Computed properties of HfNb2 (P6/mmm)

HfNb2 was modelled from HfZr2 (P6/mmm; itself a constructed crystal) by replacing Zr by Nb.

Our DFT code relaxed the cell in r2SCAN, with our DFT code's soft PAW datasets, plane waves to 500 eV, Gaussian smearing of 0.1 eV. A copy was also relaxed with the hybrid HSE06 (our DFT code) and PBEsol (our DFT code).

Computing times, on virtual CPUs of a shared AMD EPYC server
Method | k-points | One run
r2SCAN (our DFT code) | 8×8×12 | 22 s on 1 CPU
r2SCAN (VASP) | 8×8×12 | not given
PBEsol (our DFT code) | 8×8×12 | 17 s on 1 CPU
MS2 (VASP) | 8×8×12 | not given
mBEEF (VASP) | 8×8×12 | not given
HSE12 (our DFT code) | 7×7×10 | 40 s on 2 CPUs
HSE06 (our DFT code) | 7×7×10 | 46 s on 2 CPUs
RPA@r2SCAN (VASP) | n/a | not given
PBEsol+DMFT (w2dynamics) | 22×14×14 | not given
One run is the wall time to compute the 3-atom cell from scratch, at fixed geometry with those k-points, plus any analysis of its bands, orbitals and charges, which differs between methods. The RPA's time for a cell covers about twenty starts of its program, on the primitive cell and several k-meshes, which count as one run. DMFT's k-points and times are for primitive cells, which can have fewer atoms, and one run covers its bands and all the iterations of its loop.

A machine-learned potential finds that this structure, once disturbed, distorts and gains at least 131 meV per atom. The Fermi velocity is from interpolated bands, which at times puts it 10 to 20% too low. HSE06 tends to make a metal's bands too wide and its moments too large, so a GGA is often nearer to measurement. The density of states is a broadened average over interpolated bands, and can be 20% or more from the value at the Fermi level itself.

The crystal is hexagonal (P6/mmm). Its primitive cell in POSCAR format:
HfNb2
1.0
4.8847 0 0
-2.4423 4.2303 0
0 0 2.8649
Nb Hf
2 1
Direct
0.3333 0.6667 0.5
0.6667 0.3333 0.5
0 0 0

At 0 K, PBEsol finds it unstable, with imaginary vibration at the zone centre (down to 153i cm⁻¹). In r2SCAN it is unstable against its elements. The RPA's numerical error is about 5 meV per atom in a crystal with a clear gap and 15 in one without, or at times three times that, so it doesn't resolve smaller differences. In RPA@r2SCAN (VASP), at the r2SCAN geometry, this crystal's formation energy from the elements is 0.185 eV/atom.

Property | r2SCAN | HSE06 | PBEsol
Formation energy (eV/atom) | 0.183 | 0.188 | 0.202
Volume per atom (Å³) | 19.73 | 19.79 | 19.07
Bulk modulus (GPa) | 139 | 145 | n/a
Density of states at E_F (states/eV per atom) | 1.32 | 0.85 | 1.50
Shear modulus (GPa) | 19 | 33 | n/a
Mean Fermi velocity (10⁵ m/s) | 3.1 | 4.3 | 2.9

It has no band gap in r2SCAN, and the states at the Fermi level are mainly Nb d and Hf d. It has none in HSE12 or HSE06 either. With 11×11×16 k-points in place of 8×8×12, r2SCAN gives a mean Fermi velocity of 3.4 × 10⁵ m/s. The machine-learned potential SevenNet-l3i5 disagrees on the formation energy, giving 0.055 eV/atom. Dynamical mean-field theory (PBEsol+DMFT in w2dynamics; U = 3 eV and J = 0.48 eV on Nb d) describes the paramagnet at 600 K. Such results depend on U and J. The paramagnet is a Fermi liquid. It has a mass enhancement of 1.1 and no large unscreened d moment.